Relaxed structures from a DFT study of Al on Zr's site next to a vacancy of O in HfZrO4 (Pc); polar orthorhombic phase, Hf and Zr in alternate (001) planes, on the O site with 2 Hf and 2 Zr at a mean 2.19 Å

They can include metastable forms, forms that only their symmetry keeps from distorting, and reference structures, such as a clean host or a free molecule. Many lattices were held, and may come from another functional. Learned potentials proposed many of the starting structures, and made any amorphous part.

A supercell with the defect (1 Al, 24 Hf, 95 O and 23 Zr atoms, charge +2, net moment 1 μB), relaxed in HSE06:
143
Lattice="-5.2731 -10.1022 5.0861 -5.25 5.0511 -10.1482 5.2808 -5.0511 -10.1641" pbc="T T T"
Al -0.358 -1.141 -17.547
O -1.386 -4.858 -16.488
O -1.416 0.117 -16.513
O -0.676 -2.156 -15.949
Hf -2.436 -6.204 -15.236
Hf 0.185 -3.837 -15.229
Hf -2.455 -1.198 -15.212
O -3.824 -5.251 -13.961
O -1.179 -4.841 -13.969
O -3.83 -0.186 -13.954
O -1.191 0.182 -13.983
O -1.885 -7.17 -13.455
O -4.421 -8.019 -13.446
O -4.547 -2.886 -13.424
O 0.727 -2.868 -13.423
O -1.918 -2.182 -13.422
Zr -5.394 -6.26 -12.691
Zr -0.106 -6.19 -12.695
Zr -2.768 -3.877 -12.682
Zr 2.497 -3.865 -12.684
Zr -0.153 -1.196 -12.699
Zr -2.772 1.169 -12.702
Zr -2.647 -8.735 -12.485
O -4.108 -10.266 -11.716
O -1.386 -9.966 -11.388
O -4.016 -5.259 -11.4
O 1.245 -5.231 -11.392
O -1.372 -4.865 -11.402
O 3.87 -4.851 -11.373
O -4.042 -0.206 -11.404
O -1.4 0.183 -11.405
O -0.788 -7.33 -10.975
O -6.005 -7.31 -10.933
O -3.326 -2.856 -10.878
O 1.928 -2.829 -10.908
O -5.988 -2.218 -10.893
O -0.705 -2.185 -10.867
O -3.366 2.171 -10.892
O -3.355 -7.9 -10.792
Hf -2.44 -11.321 -10.167
Hf -5.101 -8.998 -10.222
Hf -5.054 -3.866 -10.157
Hf -5.094 1.151 -10.196
Hf 0.225 -8.91 -10.148
Hf -2.402 -6.179 -10.112
Hf 2.931 -6.238 -10.077
Hf 0.238 -3.852 -10.145
Hf -2.436 -1.17 -10.135
O -3.835 -10.292 -8.997
O -1.183 -9.908 -8.901
O -3.781 -5.203 -8.872
O 1.572 -5.181 -8.866
O 4.38 -5.051 -8.858
O -6.407 -4.89 -8.912
O -1.125 -4.883 -8.885
O -3.808 -0.039 -8.872
O -6.419 0.184 -8.879
O -1.166 0.182 -8.868
O -1.904 -12.29 -8.4
O -4.557 -7.937 -8.385
O 0.765 -7.875 -8.38
O -1.891 -7.228 -8.352
O -4.529 -2.825 -8.381
O 0.748 -2.844 -8.35
O -7.173 -2.183 -8.356
O 3.474 -7.257 -8.271
O -7.174 -7.231 -8.326
O -1.917 -2.163 -8.343
O -4.674 2.518 -8.343
Zr -2.795 -8.91 -7.66
Zr -0.143 -11.252 -7.641
Zr 2.499 -8.92 -7.604
Zr -5.367 -6.238 -7.647
Zr -0.126 -6.234 -7.573
Zr -2.77 -3.841 -7.579
Zr 2.508 -3.832 -7.564
Zr -5.4 -1.18 -7.591
Zr -0.137 -1.193 -7.59
Zr -8.024 -3.813 -7.545
Zr -2.729 1.154 -7.53
O -4.029 -10.288 -6.371
O -1.412 -9.895 -6.352
O -6.642 -4.885 -6.357
O 1.221 -10.268 -6.346
O -4.047 -5.224 -6.328
O 1.211 -5.218 -6.314
O -1.422 -4.871 -6.327
O -4.044 -0.165 -6.328
O -1.407 0.162 -6.307
O -9.29 -5.255 -6.034
O -0.744 -12.269 -5.869
O -3.368 -7.903 -5.826
O 1.906 -7.908 -5.806
O -5.978 -7.274 -5.809
O -0.722 -7.24 -5.786
O -8.645 -2.818 -5.809
O -3.384 -2.843 -5.791
O 1.908 -2.841 -5.8
O -6.011 -2.212 -5.822
O -0.739 -2.217 -5.809
O -3.346 2.175 -5.787
Hf -7.612 -6.323 -5.153
Hf 0.1 -13.876 -5.062
Hf -2.448 -11.249 -5.102
Hf -5.058 -8.962 -5.072
Hf 0.169 -8.929 -5.072
Hf -2.473 -6.231 -5.075
Hf -5.107 -3.874 -5.062
Hf 0.164 -3.876 -5.055
Hf -2.445 -1.193 -5.036
O -3.809 -10.277 -3.803
O -1.192 -9.957 -3.814
O -3.882 -5.232 -3.808
O -6.611 -4.871 -3.816
O -1.223 -4.876 -3.805
O -3.82 -0.174 -3.798
O -1.173 0.163 -3.777
O -1.816 -12.388 -3.395
O -4.608 -7.914 -3.276
O -7.366 -7.202 -3.294
O -1.949 -7.246 -3.282
O -4.57 -2.871 -3.267
O 0.711 -2.859 -3.277
O -1.909 -2.182 -3.266
Zr -2.79 -8.912 -2.506
Zr -0.165 -6.254 -2.547
Zr -5.442 -6.225 -2.528
Zr -2.798 -3.854 -2.522
Zr -0.137 -1.19 -2.476
O -1.405 -9.964 -1.282
O -4.059 -5.235 -1.26
O -1.412 -4.878 -1.253
O -4.048 -10.289 -1.199
O -6.004 -7.304 -0.779
O -0.742 -2.246 -0.777
O -3.358 -7.908 -0.712
O -3.339 -2.841 -0.693
Hf -2.449 -11.271 0.044
Hf -2.45 -6.237 0.005
Hf -5.079 -8.922 0.054
O -3.819 -5.219 1.263
O -3.803 -10.274 1.384
O -4.556 -7.902 1.808
